Relaxed structures from a DFT study of gaseous AlMe(OAc); name: (acetato)(methyl)aluminium

They can include metastable forms and fragments. An ion may have rearranged or come apart. Learned potentials proposed many of the starting structures.

The neutral form of AlMe(OAc) (1 Al, 3 C, 6 H and 2 O atoms, doublet), relaxed in ωB97X-D3(BJ):
12
pbc="F F F"
Al -0.465 0.851 1.29
C -0.118 2.552 0.375
H -1.024 3.163 0.309
H 0.242 2.364 -0.642
H 0.638 3.142 0.901
O 0.855 -0.474 0.802
C -0.037 -1.026 0.079
C 0.228 -2.289 -0.671
O -1.177 -0.459 0.06
H -0.006 -3.128 -0.009
H 1.28 -2.349 -0.946
H -0.415 -2.348 -1.547

The cation of AlMe(OAc) (1 Al, 3 C, 6 H and 2 O atoms, charge +1, singlet), relaxed in ωB97X-D3(BJ):
12
pbc="F F F"
Al -0.06 0.986 0.19
C -0.166 2.849 0.536
H -1.191 3.136 0.784
H 0.144 3.412 -0.35
H 0.49 3.124 1.365
O 1.032 -0.467 0.302
C 0.072 -1.15 -0.233
C 0.156 -2.596 -0.501
O -0.975 -0.435 -0.487
H -0.174 -3.112 0.409
H 1.188 -2.88 -0.7
H -0.515 -2.866 -1.315

The anion of AlMe(OAc) (1 Al, 3 C, 6 H and 2 O atoms, charge -1, singlet), relaxed in ωB97X-D3(BJ):
12
pbc="F F F"
Al -0.59 0.892 1.648
C -0.102 2.387 0.349
H -0.964 3.049 0.182
H 0.236 2.019 -0.63
H 0.698 3.013 0.77
O 0.84 -0.438 0.858
C -0.055 -0.928 0.115
C 0.237 -2.161 -0.712
O -1.21 -0.419 0.108
H 0.029 -3.042 -0.097
H 1.288 -2.183 -1
H -0.407 -2.19 -1.59
